Relaxed crystal structures

Ta2Be2Ge (P4/mbm), relaxed in r2SCAN:
{"group": "P4/mbm", "cell": {"a": 5.999, "c": 3.599}, "sites": [["Ta", "4g", 0.179, 0.679, 0], ["Ge", "2b", 0, 0, 0.5], ["Be", "4h", 0.3818, 0.8818, 0.5]]}

Nb2BeGe2 (P4/mbm), relaxed in r2SCAN:
{"group": "P4/mbm", "cell": {"a": 6.511, "c": 3.667}, "sites": [["Nb", "4g", 0.1613, 0.6613, 0], ["Be", "2b", 0, 0, 0.5], ["Ge", "4h", 0.3581, 0.8581, 0.5]]}
